Relaxed surfaces of MgPd4 (I4/m)

Miller indices refer to the conventional cell with roughly a = 6.2 Å, c = 3.9 Å. A slab's termination, or an adsorbate's site, needn't be the most stable one. Unless it was free, the lattice is the bulk crystal's, which may come from another functional.

A (121) slab with OH added as an adsorbate (HMg8OPd32), relaxed in RPBE with the first 20 atoms held:
42
Lattice="2.5132 7.098 0 -9.7816 0 0 0 0 21.2642" pbc="T T F"
Mg -5.729 1.37 5.931
Mg -0.838 1.37 5.931
Pd -8.159 2.796 5.938
Pd -3.268 2.796 5.938
Pd -5.704 4.205 5.933
Pd -0.813 4.205 5.933
Pd -5.694 7.038 5.936
Pd -0.803 7.038 5.936
Pd -3.252 5.603 5.952
Pd 1.638 5.603 5.952
Pd -8.974 1.387 8.232
Pd -4.083 1.387 8.232
Pd -6.517 2.818 8.231
Pd -1.626 2.818 8.231
Mg -4.061 4.233 8.214
Mg 0.83 4.233 8.214
Pd -6.493 5.649 8.241
Pd -1.602 5.649 8.241
Pd -4.034 7.084 8.216
Pd 0.856 7.084 8.216
Mg -4.887 0 10.536
Pd -4.863 2.858 10.519
Pd 0.041 2.864 10.528
Pd -2.416 4.253 10.532
Pd 0.063 5.691 10.509
Mg 0.006 0.015 10.565
Pd -7.328 1.431 10.551
Pd -2.41 1.419 10.552
Pd -7.297 4.247 10.554
Pd -4.856 5.714 10.55
Pd -3.262 0.001 12.814
Pd -5.642 1.427 12.791
Pd -0.881 1.469 12.842
Mg -3.229 2.862 12.832
Pd -5.617 4.269 12.811
Pd -0.763 4.323 12.788
Pd -3.175 5.707 12.806
Pd 1.701 5.719 12.802
Pd -5.59 7.043 12.878
Mg -8.075 2.923 12.95
O -8.866 1.643 14.247
H -8.996 1.419 15.179

A (121) slab with OH added as an adsorbate (HMg8OPd32), relaxed in RPBE with the first 20 atoms held:
42
Lattice="2.5132 7.098 0 -9.7816 0 0 0 0 21.2642" pbc="T T F"
Mg -5.729 1.37 5.931
Mg -0.838 1.37 5.931
Pd -8.159 2.796 5.938
Pd -3.268 2.796 5.938
Pd -5.704 4.205 5.933
Pd -0.813 4.205 5.933
Pd -5.694 7.038 5.936
Pd -0.803 7.038 5.936
Pd -3.252 5.603 5.952
Pd 1.638 5.603 5.952
Pd -8.974 1.387 8.232
Pd -4.083 1.387 8.232
Pd -6.517 2.818 8.231
Pd -1.626 2.818 8.231
Mg -4.061 4.233 8.214
Mg 0.83 4.233 8.214
Pd -6.493 5.649 8.241
Pd -1.602 5.649 8.241
Pd -4.034 7.084 8.216
Pd 0.856 7.084 8.216
Mg -4.896 0.002 10.528
Mg 0.002 0.019 10.547
Pd -7.331 1.428 10.54
Pd -2.414 1.405 10.543
Pd -4.866 2.847 10.516
Pd 0.035 2.862 10.536
Pd -4.839 5.682 10.503
Pd 0.04 5.681 10.514
Pd -7.306 4.241 10.557
Pd -2.396 4.244 10.552
Pd -3.279 0.022 12.8
Pd -5.677 1.435 12.806
Mg -3.26 2.873 12.813
Pd -5.63 4.297 12.809
Pd -3.202 5.745 12.783
Pd 1.701 5.783 12.757
Pd -5.625 7.094 12.801
Pd -0.882 1.478 12.876
Pd -0.801 4.318 12.869
Mg -8.021 2.877 12.953
O 0.355 2.848 14.319
H 0.124 2.846 15.258

A (121) slab with CO added as an adsorbate (CMg8OPd32), relaxed in RPBE with the first 20 atoms held:
42
Lattice="2.5132 7.098 0 -9.7816 0 0 0 0 21.2642" pbc="T T F"
Mg -5.729 1.37 5.931
Mg -0.838 1.37 5.931
Pd -8.159 2.796 5.938
Pd -3.268 2.796 5.938
Pd -5.704 4.205 5.933
Pd -0.813 4.205 5.933
Pd -5.694 7.038 5.936
Pd -0.803 7.038 5.936
Pd -3.252 5.603 5.952
Pd 1.638 5.603 5.952
Pd -8.974 1.387 8.232
Pd -4.083 1.387 8.232
Pd -6.517 2.818 8.231
Pd -1.626 2.818 8.231
Mg -4.061 4.233 8.214
Mg 0.83 4.233 8.214
Pd -6.493 5.649 8.241
Pd -1.602 5.649 8.241
Pd -4.034 7.084 8.216
Pd 0.856 7.084 8.216
Pd -7.323 1.411 10.538
Pd -2.424 1.418 10.537
Pd -4.859 2.844 10.53
Pd 0.03 2.845 10.523
Pd -4.833 5.683 10.535
Pd 0.069 5.677 10.528
Mg -2.372 7.092 10.54
Pd -7.289 4.244 10.554
Pd -2.395 4.24 10.55
Mg -7.263 7.092 10.558
Pd -3.264 0.036 12.815
Pd -5.679 1.429 12.811
Mg -8.091 2.867 12.826
Mg -3.213 2.859 12.836
Pd -5.613 4.258 12.815
Pd -0.719 4.294 12.815
Pd -3.172 5.715 12.809
Pd -8.118 0.013 12.926
Pd -0.748 1.445 12.89
Pd 1.719 5.739 12.9
C -9.744 0.045 14.233
O -9.764 0.017 15.422

A (121) slab with CO added as an adsorbate (CMg8OPd32), relaxed in RPBE with the first 20 atoms held:
42
Lattice="2.5132 7.098 0 -9.7816 0 0 0 0 21.2642" pbc="T T F"
Mg -5.729 1.37 5.931
Mg -0.838 1.37 5.931
Pd -8.159 2.796 5.938
Pd -3.268 2.796 5.938
Pd -5.704 4.205 5.933
Pd -0.813 4.205 5.933
Pd -5.694 7.038 5.936
Pd -0.803 7.038 5.936
Pd -3.252 5.603 5.952
Pd 1.638 5.603 5.952
Pd -8.974 1.387 8.232
Pd -4.083 1.387 8.232
Pd -6.517 2.818 8.231
Pd -1.626 2.818 8.231
Mg -4.061 4.233 8.214
Mg 0.83 4.233 8.214
Pd -6.493 5.649 8.241
Pd -1.602 5.649 8.241
Pd -4.034 7.084 8.216
Pd 0.856 7.084 8.216
Pd -7.337 1.418 10.527
Pd -2.446 1.41 10.548
Pd -4.871 2.843 10.53
Pd -7.295 4.242 10.543
Pd -2.412 4.249 10.538
Pd -4.828 5.683 10.54
Pd 0.05 5.673 10.52
Mg 2.509 7.095 10.541
Pd 0.012 2.849 10.565
Mg -2.39 7.096 10.564
Pd -8.15 0.041 12.822
Pd -0.807 1.437 12.824
Pd -5.707 1.467 12.826
Mg -8.111 2.861 12.837
Mg -3.248 2.854 12.83
Pd -5.636 4.299 12.821
Pd 1.723 5.713 12.801
Pd -3.241 0.011 12.89
Pd -0.787 4.293 12.886
Pd -3.212 5.717 12.924
C -1.574 5.745 14.213
O -1.558 5.726 15.402

A (121) slab with CO added as an adsorbate (CMg8OPd32), relaxed in RPBE with the first 20 atoms held:
42
Lattice="2.5132 7.098 0 -9.7816 0 0 0 0 21.2642" pbc="T T F"
Mg -5.729 1.37 5.931
Mg -0.838 1.37 5.931
Pd -8.159 2.796 5.938
Pd -3.268 2.796 5.938
Pd -5.704 4.205 5.933
Pd -0.813 4.205 5.933
Pd -5.694 7.038 5.936
Pd -0.803 7.038 5.936
Pd -3.252 5.603 5.952
Pd 1.638 5.603 5.952
Pd -8.974 1.387 8.232
Pd -4.083 1.387 8.232
Pd -6.517 2.818 8.231
Pd -1.626 2.818 8.231
Mg -4.061 4.233 8.214
Mg 0.83 4.233 8.214
Pd -6.493 5.649 8.241
Pd -1.602 5.649 8.241
Pd -4.034 7.084 8.216
Pd 0.856 7.084 8.216
Pd -7.333 1.411 10.527
Pd -4.874 2.834 10.533
Pd 0.019 2.833 10.535
Pd -4.838 5.667 10.519
Pd 0.056 5.679 10.529
Mg -2.393 7.083 10.534
Mg 2.507 7.093 10.548
Pd -2.453 1.406 10.552
Pd -2.396 4.234 10.555
Pd -7.295 4.25 10.553
Pd -8.151 0.018 12.816
Pd -5.67 1.421 12.814
Pd -0.79 1.466 12.82
Mg -8.098 2.83 12.822
Mg -3.245 2.873 12.841
Pd -5.654 4.276 12.826
Pd -3.224 5.71 12.803
Pd -3.244 0.033 12.913
Pd -0.742 4.305 12.866
Pd 1.711 5.693 12.946
C 0.033 5.679 14.201
O 0.033 5.681 15.392

A (121) slab with CO added as an adsorbate (CMg8OPd32), relaxed in RPBE with the first 20 atoms held:
42
Lattice="2.5132 7.098 0 -9.7816 0 0 0 0 21.2642" pbc="T T F"
Mg -5.729 1.37 5.931
Mg -0.838 1.37 5.931
Pd -8.159 2.796 5.938
Pd -3.268 2.796 5.938
Pd -5.704 4.205 5.933
Pd -0.813 4.205 5.933
Pd -5.694 7.038 5.936
Pd -0.803 7.038 5.936
Pd -3.252 5.603 5.952
Pd 1.638 5.603 5.952
Pd -8.974 1.387 8.232
Pd -4.083 1.387 8.232
Pd -6.517 2.818 8.231
Pd -1.626 2.818 8.231
Mg -4.061 4.233 8.214
Mg 0.83 4.233 8.214
Pd -6.493 5.649 8.241
Pd -1.602 5.649 8.241
Pd -4.034 7.084 8.216
Pd 0.856 7.084 8.216
Mg -4.901 0.012 10.542
Mg -0.008 0.007 10.544
Pd -7.341 1.429 10.524
Pd -2.438 1.417 10.528
Pd -4.872 2.852 10.525
Pd 0.007 2.869 10.549
Pd -7.301 4.255 10.54
Pd -4.837 5.686 10.519
Pd -2.4 4.254 10.568
Pd 0.03 5.67 10.552
Pd -8.147 0.048 12.814
Pd -3.264 0.079 12.817
Pd -0.795 1.437 12.825
Pd -5.707 1.462 12.821
Mg -8.112 2.876 12.814
Mg -3.255 2.87 12.819
Pd -5.652 4.305 12.824
Pd -3.221 5.765 12.803
Pd 1.711 5.762 12.799
Pd -0.779 4.318 12.95
C -0.803 4.272 14.836
O -0.804 4.269 15.993
